Relaxed structures: amorphous Al54Y32Sr14 oxide

A learned potential made each cell by melting and quenching, and DFT then relaxed it at 0 K.

A cell of the glass, with its volume free (Al23O60Sr6Y13), relaxed in r2SCAN+rVV10:
102
Lattice="11.1187 0 0 0 11.1187 0 0 0 11.1187" pbc="T T T"
Al 8.445 3.562 0.104
O 2.671 5.257 0.065
Al 7.635 0.431 0.199
Al 1.891 6.814 0.254
O 8.588 10.108 0.448
O 8.883 7.422 0.578
Y 10.52 8.956 0.607
Al 0.189 4.029 0.809
O 0.348 5.761 0.936
Al 7.635 8.626 0.864
O 6.972 3.493 1.017
O 1.064 10.337 0.988
Sr 4.969 1.735 1.251
O 9.674 3.651 1.407
Y 4.624 7.997 1.354
Al 2.608 10.898 1.516
O 4.557 4.266 1.603
O 7.082 0.733 1.849
O 1.289 3.108 1.834
O 2.419 7.185 1.945
O 3.978 9.948 2.002
Al 6.227 4.628 2.145
O 6.44 6.363 2.124
Y 2.512 4.953 2.515
O 6.981 8.967 2.472
Sr 9.622 6.017 2.62
O 10.943 8.387 2.81
O 2.629 0.828 2.907
Sr 8.606 2.274 3.123
Al 7.012 10.615 3.107
Al 1.455 2.08 3.269
Al 1.334 7.595 3.283
Al 6.613 7.378 3.622
O 4.889 8.007 3.633
O 6.969 4.087 3.66
O 11.023 1.487 3.796
O 0.836 5.981 3.854
O 8.503 10.914 3.954
O 3.766 5.555 4.097
O 8.377 7.388 4.142
Y 3.891 10.071 4.231
O 5.908 10.972 4.416
O 2.397 3.087 4.461
O 2.362 8.269 4.52
Y 9.682 9.132 4.509
Al 3.872 7.202 4.966
Al 6.349 4.685 5.188
O 6.252 6.45 5.169
Al 10.522 1.206 5.469
Al 3.391 4.48 5.538
O 8.942 2.131 5.564
O 4.985 3.803 5.727
O 3.242 0.445 5.928
Y 7.612 0.197 6.043
Al 2.404 2.014 5.986
O 9.961 4.996 6.004
Y 0.667 6.283 6.117
O 4.504 8.631 6.066
O 10.02 10.757 6.09
O 10.386 7.929 6.229
O 3.031 6.128 6.321
O 7.738 9.059 6.258
O 0.705 1.876 6.395
Y 8.315 6.713 6.408
Al 8.985 3.637 6.53
O 7.454 4.507 6.595
Al 6.085 8.718 6.834
O 2.773 3.431 6.998
Al 3.88 10.672 7.318
O 5.73 10.388 7.457
O 6.27 7.349 7.888
O 6.837 1.883 8.018
O 9.565 2.865 8.029
Y 9.746 9.415 7.95
Sr 5.244 3.634 8.063
O 2.933 9.502 8.139
Y 0.745 3.304 8.195
O 0.676 5.522 8.174
O 8.383 11.11 8.332
Sr 3.813 7.148 8.432
O 4.248 0.927 8.469
O 9.014 7.307 8.593
Al 5.982 0.494 8.737
Al 8.46 1.704 8.711
O 1.586 1.546 9.201
Al 3.206 1.537 9.75
O 10.9 10.092 9.664
Y 10.42 5.976 9.771
Y 7.122 6.638 9.789
O 5.223 5.44 9.864
Y 1.942 9.657 9.959
O 8.46 4.877 10.108
O 4.095 2.927 10.285
O 0.003 3.638 10.267
O 6.17 0.41 10.435
O 0.666 7.709 10.424
O 8.585 1.82 10.542
O 3.189 7.962 10.718
Sr 11.094 1.143 10.852
Al 4.212 4.53 10.959
O 6.274 8.262 10.988
O 3.149 0.42 11.092

A cell of the glass, with its volume free (Al22O60Sr6Y14), relaxed in r2SCAN+rVV10:
102
Lattice="11.0006 0 0 0 11.0006 0 0 0 11.0006" pbc="T T T"
O 0.839 0.57 0.198
Sr 6.782 6.154 0.215
Al 7.044 9.566 0.249
O 10.099 9.145 0.61
Y 1.297 9.252 0.69
Y 9.703 0.721 0.793
Y 2.918 1.365 0.815
O 2.38 3.47 0.877
O 3.325 10.184 0.876
O 5.264 1.962 0.988
O 5.863 8.505 0.982
O 9.746 2.928 1.168
Al 10.087 7.383 1.178
O 9.318 5.71 1.328
Y 2.694 6.099 1.291
O 7.912 10.489 1.427
O 0.764 7.181 1.763
Al 8.732 4.113 1.973
O 6.976 4.26 2.039
O 3.526 7.916 2.133
Al 5.886 2.874 2.308
Al 3.44 9.777 2.64
O 6.803 6.769 2.702
Al 5.323 7.891 2.651
O 9.407 8.063 2.802
Al 8.726 9.714 2.796
O 10.11 10.883 2.903
O 3.367 0.648 3.012
O 1.668 9.565 3.044
Sr 0.609 3.43 3.088
O 4.826 3.981 3.251
O 6.784 1.925 3.424
O 2.155 5.351 3.395
Al 6.081 5.324 3.496
O 9.36 4.117 3.601
O 4.935 9.401 3.589
O 4.731 6.485 3.853
Al 0.405 10.357 3.946
Y 8.877 6.281 3.986
Y 1.227 7.43 4.046
Al 3.411 4.402 4.219
O 7.72 9.943 4.21
Y 5.909 0.274 4.333
Al 2.759 1.21 4.565
O 2.535 2.942 4.632
O 1.01 0.773 4.798
O 7.018 5.057 5.006
O 10.819 6.21 5.239
O 0.05 9.214 5.238
Sr 8.175 2.674 5.261
Al 4.086 6.755 5.432
O 2.803 7.922 5.571
O 3.876 0.541 5.677
O 3.632 5.11 5.848
O 8.254 7.197 5.808
Y 8.84 9.378 6.003
Al 0.062 1.016 6.322
O 9.389 0.485 6.444
O 6.47 0.909 6.372
O 10.87 2.755 6.369
Al 6.919 6.05 6.546
O 5.394 7.016 6.575
Sr 4.901 9.486 6.564
Sr 1.436 4.635 6.703
Y 9.93 6.626 7.337
Y 1.441 9.115 7.411
Sr 4.344 2.124 7.511
O 7.171 9.425 7.574
O 0.938 0.374 7.68
O 8.389 2.825 7.721
O 6.136 4.592 7.71
Al 10.105 3.029 7.922
O 9.881 8.689 7.926
O 1.226 6.913 7.953
Y 7.718 0.573 8.136
O 7.81 6.5 8.099
O 10.405 4.707 8.252
O 3.397 9.355 8.253
Y 4.451 5.793 8.398
O 3.047 4.015 8.533
Al 7.168 8.035 8.657
Al 7.235 3.667 8.766
O 6.383 2.161 9.19
O 5.594 7.523 9.31
Al 0.281 0.452 9.372
O 10.745 2.261 9.358
O 0.678 9.575 9.531
Al 1.13 6.845 9.689
Al 9.868 9.027 9.749
O 9.478 10.934 9.657
O 3.809 1.322 9.835
O 8.032 4.345 10.14
O 8.031 8.55 10.134
O 10.44 7.091 10.233
Y 4.229 9.05 10.192
O 6.135 10.658 10.178
Al 2.798 4.15 10.269
Al 5.466 1.297 10.391
O 1.37 5.25 10.404
Y 10.203 4.45 10.453
O 2.439 7.681 10.531
O 4.175 5.278 10.637

A cell of the glass, with its volume free (Al23O60Sr6Y13), relaxed in r2SCAN+rVV10:
102
Lattice="11.0239 0 0 0 11.0239 0 0 0 11.0239" pbc="T T T"
O 10.074 4.059 0.138
Y 7.648 8.219 0.068
O 3.282 0.515 0.19
O 1.167 1.791 0.344
Al 10.08 10.032 0.418
Y 1.584 7.768 0.566
Al 4.538 7.486 0.732
O 4.31 5.732 0.789
O 0.786 10.078 0.887
O 1.596 5.61 1.012
O 7.822 2.814 1.137
Al 5.775 3.019 1.278
O 3.933 3.14 1.333
Y 4.716 10.298 1.324
Al 2.624 1.832 1.435
Y 10.243 2.307 1.38
O 5.954 8.09 1.616
Al 2.906 4.697 1.715
O 5.756 1.297 1.83
O 9.035 9.858 1.788
O 8.423 7.001 1.886
O 3.358 8.001 2.141
O 1.824 3.196 2.428
O 0.773 7.819 2.604
O 3.164 0.779 2.867
Al 7.875 3.281 2.903
O 6.155 3.799 2.881
O 9.431 4.071 3.002
Y 10.099 6.348 2.971
Y 7.682 8.737 3.135
Sr 5.595 6.153 3.237
O 10.569 1.165 3.347
Y 0.141 10.051 3.273
O 3.515 5.049 3.362
O 5.959 10.208 3.383
Al 6.334 0.903 3.505
Al 2.362 7.87 3.65
O 7.838 1.725 3.731
Y 3.916 2.761 3.714
O 9.726 8.37 4.116
Sr 0.335 3.266 4.39
O 1.95 9.472 4.381
Y 3.976 10.311 4.533
O 7.115 7.24 4.584
O 1.701 6.484 4.719
O 5.162 1.326 4.805
O 3.998 7.998 4.788
Al 2.916 5.208 5.002
O 2.586 3.494 5.303
O 10.211 5.629 5.281
Y 9.135 0.996 5.389
O 10.69 10.431 5.584
Al 9.946 8.88 5.755
O 7.199 0.28 6.106
O 4.227 5.567 6.077
Al 0.574 6.357 6.088
O 7.593 4.174 6.161
Al 7.294 7.686 6.187
O 9.956 2.72 6.253
O 8.323 9.091 6.336
Al 8.957 5.175 6.45
Al 4.293 7.283 6.359
Al 5.588 0.822 6.7
O 4.035 10.807 6.655
O 10.978 7.872 6.795
Sr 1.712 9.858 7.027
O 1.633 5.515 7.188
O 8.208 6.616 7.221
O 5.817 7.688 7.161
O 5.51 2.473 7.387
Sr 3.43 3.546 7.508
Al 6.769 3.665 7.594
Al 7.697 10.238 7.615
O 3.23 7.856 7.693
Al 9.751 3.138 7.921
O 9.934 4.909 7.983
O 9.142 0.113 8.101
O 6.15 10.956 8.263
O 6.189 5.09 8.547
Al 2.411 6.485 8.465
Al 6.901 6.786 8.607
O 8.1 2.985 8.671
O 10.971 2.308 8.8
Y 9.984 7.208 8.825
O 7.431 8.685 8.769
Y 5.073 9.183 9.011
Al 10.45 0.675 9.105
O 0.96 10.787 9.195
O 3.417 5.24 9.251
O 1.061 6.915 9.508
O 8.203 6.436 9.876
O 5.643 7.068 10.035
Sr 1.005 4.236 10.065
Al 5 5.283 10.102
Sr 7.22 1.041 10.208
Y 8.137 4.363 10.48
O 9.871 8.62 10.469
O 5.908 3.846 10.745
O 3.61 8.643 10.73
Al 1.629 0.171 10.767
O 9.715 0.599 10.753
O 6.171 10.012 10.814

A cell of the glass, with its volume free (Al22O59Sr5Y14), relaxed in r2SCAN+rVV10:
100
Lattice="11.1599 0 0 0 11.1599 0 0 0 11.1599" pbc="T T T"
O 9.379 0.365 0.039
O 7.648 6.644 -0.001
O 3.074 1.746 0.094
Al 9.202 3.201 0.429
O 2.349 9.176 0.399
Al 9.87 9.894 0.537
O 7.713 2.304 0.649
Al 9.204 6.268 0.725
O 4.612 7.41 0.869
Y 1.831 0.075 1.034
Al 7.822 0.492 0.986
O 6.14 4.495 1.115
O 1.051 4.365 1.218
O 8.318 9.813 1.387
O 9.281 4.711 1.582
O 0.024 10.084 1.685
O 9.691 7.49 1.831
O 10.083 2.473 1.995
Sr 0.884 7.837 2.124
Y 3.128 3.065 2.161
Al 10.85 4.023 2.307
O 5.104 2.12 2.534
Y 5.31 6.131 2.452
Y 7.137 3.192 2.632
O 6.831 7.975 2.62
Al 8.494 8.518 2.596
O 7.439 0.799 2.737
O 3.408 5.148 2.654
O 1.838 1.206 2.971
O 4.943 10.342 3.204
Al 5.784 0.708 3.4
Sr 10.131 0.405 3.469
Al 5.757 8.871 3.68
O 0.307 4.689 3.785
O 6.365 4.765 3.974
O 9.199 9.174 4.021
O 4.669 7.556 4.212
O 1.591 7.624 4.396
O 2.815 3.212 4.492
Y 2.279 5.527 4.486
Al 1.691 1.812 4.654
Sr 2.901 9.878 4.764
O 5.93 1.29 5.071
O 0.054 2.036 5.238
O 6.635 9.167 5.169
O 0.483 10.209 5.275
O 8.448 3.495 5.42
Al 8.284 9.647 5.42
Al 7.067 4.579 5.543
O 8.808 0.135 5.765
Y 10.594 4.236 5.76
O 10.047 6.372 5.793
O 2.63 0.929 5.871
Y 4.234 2.335 5.959
Y 0.2 8.194 5.995
Y 5.435 7.501 6.238
O 7.223 6.117 6.373
O 1.414 5.139 6.485
Y 7.518 1.71 6.587
O 4.199 9.147 6.625
O 6.073 3.632 6.681
Al 8.724 6.862 6.747
O 8.803 8.602 6.722
Y 10.831 0.337 6.779
O 4.321 5.738 7.179
O 1.85 8.025 7.769
O 10.742 9.548 7.936
Al 5.09 4.336 7.976
O 3.888 2.992 8.127
O 10.091 4.395 8.057
Al 3.36 9.074 8.084
Y 2.397 5.913 8.18
O 0.485 1.868 8.258
O 6.426 1.165 8.352
O 9.033 6.931 8.503
O 9.114 0.806 8.585
Al 9.223 8.799 8.634
O 2.653 10.538 8.689
Al 0.04 3.398 8.928
O 7.694 9.541 9.028
Y 2.489 1.463 9.104
Al 7.51 0.102 9.235
Al 9.377 5.417 9.295
O 4.064 8.163 9.401
O 1.42 4.306 9.481
O 5.699 4.695 9.534
Y 0.989 9.208 9.587
Al 10.338 1.043 9.873
O 0.694 0.202 10.297
O 8.344 4.346 10.256
O 10.085 8.846 10.323
O 10.424 2.753 10.375
Sr 5.538 2.253 10.558
O 10.493 5.874 10.64
O 1.992 6.692 10.601
Al 6.818 5.127 10.784
O 6.67 0.094 10.855
Al 1.013 5.263 10.909
Al 3.348 7.81 10.972
Sr 6.403 8.748 11.026

A cell of the glass, with its volume free (Al23O60Sr6Y13), relaxed in r2SCAN+rVV10:
102
Lattice="11.0377 0 0 0 11.0377 0 0 0 11.0377" pbc="T T T"
O 10.632 6.469 0.039
Y 2.177 0.906 0.096
Y 0.378 8.498 0.112
O 10.59 1.311 0.195
O 8.985 4.158 0.396
O 4.607 1.361 0.558
O 3.348 9.999 0.574
O 2.715 3.066 0.736
Y 1.684 5.007 0.683
O 6.019 3.904 0.931
Al 5.458 5.63 0.874
Al 4.93 10.699 0.858
Sr 8.152 10.75 1.149
Al 7.686 3.595 1.397
O 6.737 6.585 1.511
O 3.912 5.431 1.609
O 8.262 1.988 1.886
O 1.623 0.607 2.089
O 0.186 8.56 2.245
O 5.981 10.65 2.23
Sr 9.895 5.973 2.339
Y 4.128 3.212 2.372
O 0.177 3.705 2.363
Sr 2.885 7.884 2.466
O 8.441 8.27 2.586
Y 10.824 1.577 2.688
O 1.336 5.976 2.698
Al 6.905 7.532 2.959
O 7.74 4.059 3.163
Al 9.896 9.048 3.257
O 9.528 10.772 3.264
Al 2.412 0.535 3.605
Al 8.063 2.315 3.591
O 5.457 8.337 3.599
Al 1.128 4.51 3.672
O 3.913 1.446 3.916
O 2.652 3.751 4.016
O 3.044 9.993 4.036
Y 5.411 10.646 4.214
O 5.208 3.754 4.381
O 6.831 6.407 4.356
O 1.159 1.368 4.512
O 6.911 1.434 4.521
Al 6.667 4.687 4.461
O 9.49 2.095 4.56
O 10.986 4.861 4.992
O 9.856 8.678 4.988
Al 3.747 2.859 5.149
Al 5.425 7.485 5.181
Y 9.057 10.96 5.489
O 4.265 6.295 5.616
Al 2.722 9.632 5.749
O 7.095 10.055 5.733
O 0.883 10.277 5.766
O 7.384 3.981 5.947
Al 6.654 2.326 6.036
O 4.515 9.142 5.994
Al 1.348 0.959 6.24
O 1.941 8.087 6.188
Al 0.121 8.784 6.275
O 4.989 2.084 6.424
O 2.596 2.41 6.524
Y 9.687 3.129 6.481
Al 0.347 5.713 6.475
O 6.417 7.64 6.633
Al 3.036 6.776 6.721
O 2.831 10.99 6.927
O 1.994 5.412 6.97
O 10.65 7.2 7.009
Al 5.997 9.415 6.992
O 7.959 1.66 7.074
Y 8.526 7.976 7.082
O 0.062 1.596 7.304
O 9.884 9.764 7.336
Al 3.928 1.19 7.531
O 10.726 4.59 7.653
Sr 6.004 5.522 7.842
O 5.23 10.906 8.086
Y 1.696 3.566 8.266
O 3.765 7.224 8.262
O 7.166 9.256 8.389
O 8.149 6.443 8.64
Al 7.691 2.208 8.777
O 6.271 3.185 8.862
O 3.212 1.778 9.061
O 9.217 2.954 9.136
Sr 3.272 9.437 9.203
Y 10.179 10.974 9.198
Al 6.538 10.615 9.267
O 3.141 4.686 9.538
Y 9.763 5.324 9.49
O 7.768 0.727 9.703
Al 3.582 6.373 9.774
O 1.096 10.286 9.832
Y 4.577 3.064 10.242
O 0.455 3.83 10.182
O 5.294 6.185 10.254
Sr 7.461 7.848 10.518
O 9.489 9.38 10.526
Al 10.105 2.889 10.719
O 5.977 9.877 10.719
O 2.396 7.186 10.793

A cell of the glass, with its volume free (Al23O60Sr6Y13), relaxed in r2SCAN+rVV10:
102
Lattice="11.2354 0 0 0 11.2354 0 0 0 11.2354" pbc="T T T"
O 3.134 10.453 0.043
Al 9.961 7.361 0.184
O 0.191 4.141 0.261
O 8.425 8.183 0.254
O 9.648 1.844 0.398
Al 1.968 4.192 0.438
O 8.493 10.644 0.438
O 9.196 5.724 0.64
Al 10.055 0.189 0.689
O 4.519 3.615 0.677
Y 6.987 6.633 0.743
Al 6.17 3.469 1.131
Y 1.377 9.766 1.14
O 5.217 8.17 1.177
Sr 5.035 10.653 1.318
O 10.979 7.976 1.46
O 6.639 1.824 1.786
O 2.642 7.887 1.825
Sr 9.371 3.634 2.12
O 2.026 4.377 2.201
O 6.618 4.785 2.239
O 10.719 10.831 2.154
Y 1.026 6.534 2.503
Al 4.229 7.915 2.639
Sr 8.953 9.21 2.836
O 2.176 10.84 2.827
O 7.471 7.289 2.851
Sr 4.202 3.856 3.285
O 4.63 0.688 3.401
Al 6.283 1.215 3.471
O 10.988 4.951 3.468
Al 6.475 6.065 3.521
O 4.735 6.467 3.519
Al 1.104 3.752 3.602
O 0.033 2.351 3.651
O 4.214 9.217 3.788
Al 3.457 10.793 4.018
Y 0.465 0.084 4.074
O 7.312 11.157 4.104
O 6.127 2.669 4.365
O 1.075 6.89 4.599
O 10.997 9.374 4.71
O 8.945 3.399 4.801
O 2.41 3.546 4.751
O 6.81 5.325 5.027
Al 7.27 3.633 5.146
Al 10.467 2.678 5.245
Y 10.436 5.718 5.522
O 2.452 11.149 5.468
Al 0.769 8.277 5.617
Sr 4.412 7.74 5.832
Al 7.096 10.71 5.796
O 10.768 1.099 5.894
O 0.091 3.879 6.22
O 5.969 9.522 6.374
O 8.583 6.407 6.555
O 2.247 8.619 6.552
O 8.594 10.403 6.746
O 10.995 7.475 6.849
O 6.735 0.858 6.942
Y 2.286 3.283 6.909
O 6.884 3.706 6.855
Al 7.086 5.531 6.957
Al 2.382 10.304 7.029
O 5.648 6.435 7.32
Al 0.023 0.777 7.509
Y 9.056 8.324 7.499
Al 6.138 2.353 7.694
O 0.757 10.437 7.88
Al 8.316 0.543 7.963
O 2.749 4.915 8.09
O 3.587 10.887 8.116
O 1.272 1.803 8.212
O 4.532 2.627 8.33
O 9.893 1.078 8.526
Y 5.606 10.08 8.485
Sr 1.397 6.819 8.562
O 7.34 5.412 8.824
O 7.501 2.252 8.861
Al 6.003 7.014 8.941
O 4.604 8.242 9.011
O 7.291 8.303 9.097
O 7.653 10.831 9.288
Al 7.953 3.906 9.429
O 9.906 9.198 9.426
O 9.702 3.892 9.469
Al 0.311 9.822 9.515
Y 4.132 4.427 9.767
Y 3.353 0.932 9.872
O 10.699 6.612 10.002
Y 11.221 2.302 10.063
O 1.464 8.682 10.167
Al 8.321 9.447 10.233
O 5.418 0.47 10.367
O 5.366 6.216 10.421
O 2.256 2.797 10.611
Al 10.254 5.066 10.608
O 0.182 11.137 10.753
Y 7.421 1.233 10.876
O 2.584 5.676 10.898
Y 3.567 7.777 10.879
O 7.293 3.599 11.05
